Relaxed structures from a DFT study of an O vacancy near the interface of amorphous HfO2 on amorphous InGaZnO4

They can include metastable forms and reference structures, such as a clean host or a free molecule. Learned potentials proposed many of the starting structures, and made any amorphous part.

A reaction's end (Ga20H2Hf40In20O159Zn20, charge +2), relaxed in HSE06:
261
Lattice="11 0 0 0 11 0 0 0 26.3517" pbc="T T T"
O 7.835 1.02 0.046
O 6.033 8.405 0.089
In 1.776 9.388 0.245
O 5.217 0.037 0.435
O 3.443 8.193 0.627
Ga 0.897 4.412 0.722
O 4.638 4.891 0.727
In 9.422 2.196 0.82
Zn 5.157 1.962 0.972
O 10.44 5.667 0.953
O 0.345 7.995 1.199
O 7.665 9.744 1.535
Zn 7.079 7.659 1.608
O 7.27 5.584 1.673
In 3.834 6.449 1.822
In 4.803 9.546 1.784
O 0.711 10.376 1.832
In 1.875 1.13 1.864
O 1.962 5.543 1.906
In 9.722 9.56 1.885
Zn 7.208 0.574 2.046
O 0.965 3.029 2.073
O 6.571 2.5 2.228
O 3.673 2.175 2.262
Zn 5.893 4.29 2.257
Ga 9.04 5.554 2.324
O 8.868 7.508 2.404
O 9.297 3.696 2.574
Ga 0.719 6.795 2.555
O 9.139 0.978 2.684
O 5.308 7.695 2.674
O 3.138 10.465 2.695
Zn 2.96 3.832 2.915
O 5.83 10.815 3.357
O 4.599 5.078 3.548
Zn 8.04 2.577 3.595
O 1.83 7.864 3.588
Ga 1.533 9.816 3.582
Zn 4.183 0.871 3.733
O 10.518 5.92 3.682
In 0.116 3.844 3.85
O 10.296 9.37 3.961
O 1.135 0.719 4.083
O 7.804 5.8 4.497
In 5.853 6.788 4.481
In 10.097 0.439 4.628
O 2.031 4.248 4.567
In 9.098 7.62 4.569
Ga 6.739 10.185 4.826
O 7.129 8.43 4.918
O 10.226 2.638 5.238
O 7.015 2.917 5.173
O 2.334 9.679 5.314
O 8.123 0.326 5.362
O 3.706 1.757 5.389
Ga 2.438 7.858 5.394
O 4.02 7.005 5.506
In 3.678 4.856 5.625
Ga 7.4 4.561 5.802
Zn 5.454 2.018 6.03
In 1.982 0.654 6.096
O 5.735 5.266 6.242
O 5.683 10.83 6.185
O 10.962 10.716 6.519
O 9.68 7.536 6.562
O 1.535 7.358 6.907
Zn 0.173 8.793 6.892
Ga 10.592 3.051 6.992
Ga 7.792 0.907 7.099
H 4.426 8.3 7.109
O 8.247 4.825 7.436
O 10.959 4.782 7.432
O 0.955 1.921 7.624
O 3.2 4.535 7.598
Ga 9.619 6.088 7.649
Ga 4.721 10.284 7.563
O 6.422 2.02 7.724
O 9.16 2.127 7.782
Zn 5.839 6.353 7.766
O 3.009 10.74 7.792
Zn 1.656 5.662 7.902
H 4.388 8.331 7.883
O 8.45 10.546 8.151
In 10.385 0.362 8.477
O 7.231 7.195 8.712
In 7.734 3.381 8.948
O 0.533 9.445 8.864
O 5.715 10.351 9.035
Zn 1.976 2.253 9.187
O 4.522 6.43 9.191
Ga 4.078 4.54 9.311
In 7.515 9.133 9.276
Ga 2.274 9.97 9.338
O 10.199 6.637 9.37
Zn 5.455 1.374 9.489
O 3.879 2.674 9.556
O 6.064 4.47 9.956
O 3.582 8.866 9.979
O 2.372 5.416 10.101
Ga 10.825 8.284 10.142
O 2.054 0.45 10.323
O 7.116 1.935 10.337
O 10.051 0.895 10.421
O 8.925 3.932 10.646
In 6.285 6.574 10.596
Ga 3.115 7.117 10.569
O 9.21 8.993 10.638
Ga 9.559 5.651 10.815
O 1.314 2.761 10.956
O 1.361 7.909 11.095
O 6.416 8.732 11.064
Ga 4.859 9.791 11.118
O 4.936 0.615 11.267
In 8.295 0.655 11.405
Zn 0.584 0.593 11.611
In 3.325 1.838 11.583
Ga 1.665 4.412 11.638
Zn 6.79 3.373 11.723
O 8.129 6.42 11.651
O 4.496 6.698 11.846
O 10.956 5.191 11.912
O 3.457 3.917 12.128
In 9.842 3.23 12.503
In 8.579 8.447 12.594
O 0.209 9.918 12.589
O 4.193 9.371 12.797
O 7.925 2.163 12.919
Ga 4.423 5.211 12.9
Ga 1.021 8.315 12.992
O 8.008 10.493 13.037
O 6.156 4.539 13.148
O 10.755 1.553 13.219
O 2.61 1.006 13.332
O 10.363 7.46 13.368
O 1.986 6.689 13.459
O 1.148 3.909 13.595
Zn 5.529 8.307 13.552
Zn 7.737 5.801 13.737
O 7.213 7.641 13.865
O 9.372 4.604 14.012
Zn 10.277 10.715 14.011
Hf 0.209 5.714 14.145
Zn 3.245 10.315 14.157
Hf 1.415 2.122 14.481
Hf 7.412 0.974 14.652
O 4.242 5.521 14.719
O 1.821 8.851 14.751
O 5.649 2.268 15.085
Hf 2.972 7.137 15.275
Hf 5.658 4.245 15.406
O 4.693 8.218 15.354
O 8.952 10.893 15.416
O 0.647 0.314 15.539
O 8.431 2.363 15.743
O 7.333 5.203 15.686
O 6.066 10.834 15.729
O 2.868 2.626 15.842
O 1.64 5.66 15.84
O 0.091 2.795 15.947
O 10.196 6.018 15.924
O 3.324 10.74 16.061
Hf 9.176 4.277 16.211
Hf 4.506 1.262 16.519
Hf 9.993 1.169 16.599
Hf 1.301 9.733 16.727
Hf 5.829 9.048 16.798
O 7.511 8.068 16.965
O 2.389 7.856 17.146
O 10.797 8.265 17.159
O 5.376 4.304 17.34
Hf 1.756 3.364 17.475
Hf 0.594 6.411 17.456
O 10.877 4.349 17.656
O 5.086 7.42 17.925
O 10.454 10.61 17.859
O 5.836 1.475 18.031
O 8.308 4.647 17.981
O 3.461 2.288 18.246
Hf 6.759 6.13 18.157
Hf 9.044 8.77 18.163
O 9.338 2.015 18.321
O 2.246 10.258 18.362
O 5.091 9.934 18.536
O 2.099 5.152 18.558
O 7.96 10.421 18.606
O 1.026 1.98 18.65
Hf 3.535 8.5 19.007
Hf 5.211 3.222 19.122
O 8.132 7.192 19.212
Hf 9.832 3.827 19.323
O 10.61 6.109 19.351
Hf 6.306 0.272 19.746
Hf 9.645 0.464 19.655
Hf 2.535 0.861 19.654
O 5.859 5.298 19.71
O 1.671 7.769 19.716
O 9.988 8.861 20.015
O 6.832 2.506 20.143
O 4.539 1.3 20.351
Hf 1.406 5.763 20.393
O 0.472 0.179 20.631
O 8.648 4.816 20.578
O 2.957 9.945 20.632
O 4.13 3.872 20.736
O 0.439 4.031 20.739
O 4.258 7.611 20.651
O 9.66 2.245 20.783
Hf 9.296 6.74 20.911
O 8.108 0.181 20.96
Hf 0.795 9.115 21.068
O 2.25 2.005 21.356
O 5.981 9.948 21.445
Hf 4.706 5.73 21.542
Hf 7.535 3.535 21.711
O 0.208 7.014 21.793
Hf 0.367 2.232 21.863
O 7.908 7.84 21.878
O 2.583 5.919 22.021
Hf 4.104 2.376 22.245
Hf 4.164 9.311 22.212
O 6.534 5.226 22.297
Hf 7.886 9.796 22.416
O 2.096 8.667 22.635
O 10.079 9.533 22.605
O 4.029 0.309 22.823
O 6.152 2.402 22.817
O 9.004 5.687 22.895
O 5.081 7.454 23.047
O 4.214 4.306 23.172
O 8.664 2.935 23.278
O 0.588 0.828 23.464
O 0.347 3.397 23.529
Hf 7.31 6.716 23.535
Hf 1.603 6.93 23.476
O 8.537 0.082 24.039
O 7.249 8.718 24.14
O 3.168 2.207 24.218
Hf 9.691 4.425 24.349
Hf 10.42 10.411 24.383
O 6.164 0.202 24.475
Hf 7.244 1.967 24.544
O 3.966 9.402 24.471
O 0.156 6.021 24.638
Hf 4.183 0.414 24.832
O 3.071 6.357 24.837
O 5.875 5.907 24.936
O 0.664 8.646 24.947
Hf 1.154 2.109 24.996
Hf 4.029 4.217 25.125
Hf 4.654 7.605 25.078
O 8.561 6.342 25.287
O 5.407 2.66 25.509
O 8.173 3.587 25.628
Hf 7.29 10.01 25.774
O 10.772 0.853 25.938
Hf 10.254 7.283 25.924
O 9.338 9.219 25.94
O 10.717 3.39 25.984
O 2.219 3.741 25.952
O 2.409 0.443 26.112
Zn 7.108 5.109 26.177
